Relaxed point defects in LiGeO2F (C2/m)

Each is one defect in a periodic cell, named by the atoms that it adds and removes. Nearby atoms may have rearranged, and its site needn't be the most stable one. Unless it was free, the lattice is the bulk crystal's, which may come from another functional.

One interstitial H atom (F20Ge20HLi20O40, charge +1), relaxed in r2SCAN+rVV10:
101
Lattice="4.7306 -7.0634 5.5786 4.7306 7.0634 5.5786 -2.9499 0 11.3332" pbc="T T T"
O 1.327 0.002 3.104
Ge 3.18 -2.826 3.797
Ge 3.148 0.014 3.835
Ge 3.122 2.824 3.829
Li -0.06 0.022 4.487
O 2.885 -4.228 4.922
O 2.886 -1.426 4.923
O 2.881 1.413 4.964
O 2.881 4.237 4.955
O 0.384 -0.004 6.309
Li 3.276 -4.245 6.784
Li 3.276 -1.409 6.785
Li 3.287 1.426 6.804
Li 3.249 4.237 6.787
F 4.482 2.869 7.006
F 4.484 5.604 7.005
F 4.432 -5.662 7.099
F 4.426 -2.827 7.09
F 4.432 0.008 7.098
Ge 0.113 -1.413 7.432
Ge 0.128 1.411 7.435
O 1.921 -4.239 8.186
O 1.921 -1.411 8.186
O 1.922 1.408 8.18
O 1.922 4.238 8.167
O 6.063 4.236 8.578
O 6.058 -4.241 8.666
O 6.057 -1.413 8.664
O 6.057 1.408 8.681
O -0.119 -0.004 8.78
Ge 7.852 -1.413 9.407
Ge 7.879 1.397 9.411
Ge 1.704 -2.825 9.491
Ge 1.668 -0.005 9.531
Ge 1.692 2.825 9.513
F 3.565 2.82 9.714
F 3.565 5.656 9.713
F 3.524 -5.627 9.776
F 3.549 -2.825 9.759
F 3.526 -0.023 9.775
Li 4.7 4.238 10.044
Li 4.696 -4.235 10.052
Li 4.697 -1.416 10.051
Li -1.527 0.017 10.107
Li 4.672 1.392 10.064
O 7.611 -0.001 10.541
O 1.43 1.415 10.65
O 1.448 4.239 10.638
O 1.384 -4.208 10.661
O 1.388 -1.441 10.661
H -0.1 -2.835 11.576
O 5.103 -4.24 11.884
O 5.103 -1.411 11.883
O 5.113 1.418 11.887
O 5.114 4.239 11.883
O -1.128 0 11.954
Li 8.018 -0.016 12.381
Li 1.906 -4.274 12.486
Li 1.904 -1.377 12.486
Li 1.829 1.429 12.484
Li 1.819 4.239 12.469
F 2.993 -5.679 12.79
F 2.984 -2.825 12.781
F 2.992 0.029 12.789
F 2.979 2.836 12.788
F 2.979 5.642 12.788
Ge 4.854 -2.825 13.012
Ge 4.858 0.002 13.012
Ge 4.843 2.827 13.009
Ge -1.388 -1.357 13.126
Ge -1.388 1.428 13.078
O 0.419 -4.233 13.779
O 0.42 -1.421 13.78
O 6.652 0.005 13.758
O 0.411 1.406 13.821
O 0.416 4.237 13.823
O 4.611 4.239 14.35
O 4.618 -4.239 14.352
O 4.618 -1.411 14.351
O 4.611 1.418 14.358
Ge 6.423 -1.412 15.09
Ge 6.397 1.419 15.108
F 2.054 -5.637 15.376
F 2.076 -2.827 15.352
F 2.054 -0.017 15.377
F 2.041 2.797 15.384
F 2.04 5.677 15.384
Li 3.1 4.238 15.51
Li 3.227 -4.237 15.687
Li 3.228 -1.416 15.687
Li 3.203 1.394 15.684
O 6.159 -0.001 16.226
O 3.688 4.235 17.434
O 3.598 -4.236 17.526
O 3.598 -1.419 17.525
O 3.601 1.409 17.53
Li 6.561 -0.016 18.061
Ge 3.339 -2.827 18.656
Ge 3.343 -0.019 18.654
Ge 3.342 2.765 18.702
O 5.142 0.004 19.398

One interstitial H atom (F20Ge20HLi20O40, charge -1), loosely relaxed in r2SCAN+rVV10:
101
Lattice="4.7306 -7.0634 5.5786 4.7306 7.0634 5.5786 -2.9499 0 11.3332" pbc="T T T"
O 1.345 -0.027 3.105
Ge 3.181 -2.828 3.813
Ge 3.145 2.824 3.846
Ge 3.152 0 3.852
Li -0.036 0.018 4.435
O 2.953 -4.239 4.949
O 2.922 -1.428 4.959
O 2.898 1.414 4.995
O 2.897 4.234 4.994
O 0.34 -0.007 6.271
Li 3.421 -4.239 6.794
Li 3.285 -1.373 6.788
Li 3.313 1.434 6.809
Li 3.313 4.214 6.809
F 4.453 0.025 7.082
F 4.469 2.823 7.096
F 4.451 5.622 7.085
F 4.372 -5.757 7.273
F 4.373 -2.723 7.275
Ge 0.085 -1.42 7.399
Ge 0.105 1.407 7.41
O 1.933 -4.239 8.143
O 1.912 -1.422 8.128
O 1.906 1.422 8.107
O 1.905 4.227 8.108
O 6.084 -4.239 8.71
O 6.075 -1.388 8.684
O -0.127 -0.014 8.736
O 6.098 1.423 8.668
O 6.098 4.225 8.669
Ge 7.882 -1.416 9.428
Ge 1.716 -0.023 9.439
Ge 7.912 1.412 9.392
Ge 1.681 -2.832 9.485
Ge 1.67 2.825 9.515
F 3.596 -0.022 9.65
F 3.556 2.825 9.686
F 3.594 5.672 9.656
F 3.535 -5.641 9.767
F 3.535 -2.836 9.769
Li 4.684 -4.239 10.028
Li 4.695 -1.432 10.014
Li 4.695 1.409 10.011
Li 4.694 4.242 10.012
Li -1.486 -0.002 10.12
O 7.651 0.012 10.535
O 1.406 -4.239 10.615
O 1.442 -1.417 10.601
O 1.492 1.353 10.563
O 1.49 4.297 10.564
O 5.072 -1.408 11.849
O 5.12 1.407 11.844
O 5.117 4.243 11.845
O 5.052 -4.24 11.858
O -1.134 0.01 11.966
H 0.632 2.825 12.082
Li 1.842 -4.238 12.443
Li 1.824 -1.374 12.446
Li 8.015 -0.042 12.365
Li 1.73 1.526 12.433
Li 1.729 4.123 12.434
F 2.955 0.051 12.75
F 2.963 -5.665 12.764
F 2.963 -2.811 12.764
F 3.039 2.824 12.768
F 2.954 5.599 12.753
Ge 4.836 -2.823 12.987
Ge 4.816 0.006 12.975
Ge 4.867 2.824 12.968
Ge -1.365 -1.413 13.089
Ge -1.402 1.425 13.094
O 6.642 0.007 13.706
O 0.456 -4.24 13.8
O 0.44 -1.421 13.813
O 0.404 1.372 13.877
O 0.404 4.275 13.876
O 4.605 -4.24 14.342
O 4.605 -1.4 14.313
O 4.62 1.413 14.323
O 4.619 4.237 14.325
Ge 6.445 -1.39 15.019
Ge 6.413 1.418 15.063
F 2.097 -5.668 15.338
F 2.097 -2.81 15.339
F 2.086 -0.008 15.408
F 2.068 2.823 15.393
F 2.085 5.656 15.408
Li 3.217 -4.239 15.691
Li 3.245 -1.414 15.696
Li 3.221 1.411 15.678
Li 3.22 4.236 15.679
O 6.17 0.003 16.18
O 3.111 -4.239 17.541
O 3.597 -1.425 17.542
O 3.625 1.406 17.525
O 3.625 4.241 17.525
Li 6.555 -0.039 18.025
Ge 3.329 -2.839 18.672
Ge 3.367 -0.003 18.667
Ge 3.383 2.824 18.652
O 5.171 0.006 19.391

One interstitial H atom (F20Ge20HLi20O40, atomic moments summing to 0.6 μB), loosely relaxed in r2SCAN+rVV10:
101
Lattice="4.7306 -7.0634 5.5786 4.7306 7.0634 5.5786 -2.9499 0 11.3332" pbc="T T T"
O 1.337 -0.011 3.106
Ge 3.162 -2.828 3.818
Ge 3.155 -0.003 3.826
Ge 3.149 2.824 3.829
Li -0.045 0.005 4.456
O 2.917 -4.239 4.948
O 2.909 -1.417 4.951
O 2.904 1.41 4.959
O 2.904 4.239 4.958
O 0.361 -0.002 6.286
Li 3.291 -4.24 6.789
Li 3.286 -1.399 6.786
Li 3.307 1.418 6.789
Li 3.308 4.23 6.789
F 4.405 -5.668 7.149
F 4.404 -2.811 7.149
F 4.444 0.005 7.097
F 4.455 2.824 7.09
F 4.444 5.642 7.098
Ge 0.103 -1.413 7.416
Ge 0.109 1.408 7.42
O 1.916 -1.417 8.146
O 1.92 1.412 8.13
O 1.92 4.236 8.13
O 1.913 -4.239 8.158
O 6.064 -4.239 8.691
O 6.068 -1.404 8.683
O 6.086 1.414 8.663
O 6.086 4.235 8.664
O -0.118 -0.003 8.757
Ge 7.885 -1.411 9.403
Ge 7.893 1.413 9.395
Ge 1.678 -2.824 9.498
Ge 1.698 -0.011 9.473
Ge 1.704 2.823 9.477
F 3.54 -5.649 9.737
F 3.54 -2.829 9.738
F 3.565 -0.009 9.7
F 3.568 2.824 9.698
F 3.565 5.658 9.7
Li 4.676 -4.239 10.042
Li 4.687 -1.42 10.034
Li 4.702 1.406 10.025
Li 4.701 4.242 10.026
Li -1.507 -0.006 10.116
O 7.64 0.002 10.528
O 1.42 -4.239 10.622
O 1.434 -1.409 10.619
O 1.474 1.396 10.597
O 1.474 4.252 10.596
O 5.083 -4.24 11.87
O 5.091 -1.413 11.863
O 5.099 1.409 11.863
H 0.568 2.824 11.933
O 5.1 4.24 11.864
O -1.142 0.01 11.962
Li 8.017 -0.016 12.364
Li 1.834 -4.239 12.454
Li 1.827 -1.41 12.458
Li 1.828 1.424 12.464
Li 1.828 4.224 12.463
F 2.973 -5.653 12.77
F 2.974 -2.825 12.769
F 2.971 0.004 12.764
F 2.996 2.824 12.774
F 2.972 5.644 12.764
Ge 4.84 -2.823 12.997
Ge 4.834 -0.002 12.993
Ge 4.847 2.824 12.989
Ge -1.373 -1.414 13.081
Ge -1.413 1.402 13.112
O 6.646 0.002 13.723
O 0.442 -4.239 13.805
O 0.431 -1.413 13.812
O 0.407 1.405 13.826
O 0.407 4.244 13.825
O 4.618 -4.239 14.342
O 4.613 -1.412 14.334
O 4.61 1.411 14.334
O 4.61 4.238 14.335
Ge 6.429 -1.404 15.051
Ge 6.409 1.41 15.075
F 2.077 -5.66 15.368
F 2.076 -2.817 15.368
F 2.071 0.002 15.378
F 2.066 2.824 15.371
F 2.071 5.647 15.377
Li 3.203 -4.239 15.663
Li 3.224 -1.409 15.694
Li 3.217 1.414 15.684
Li 3.216 4.234 15.685
O 6.164 -0.005 16.196
O 3.467 -4.239 17.54
O 3.588 -1.425 17.541
O 3.613 1.409 17.524
O 3.613 4.24 17.525
Li 6.559 -0.005 18.035
Ge 3.318 -2.817 18.69
Ge 3.358 0 18.658
Ge 3.368 2.825 18.652
O 5.162 -0.002 19.389
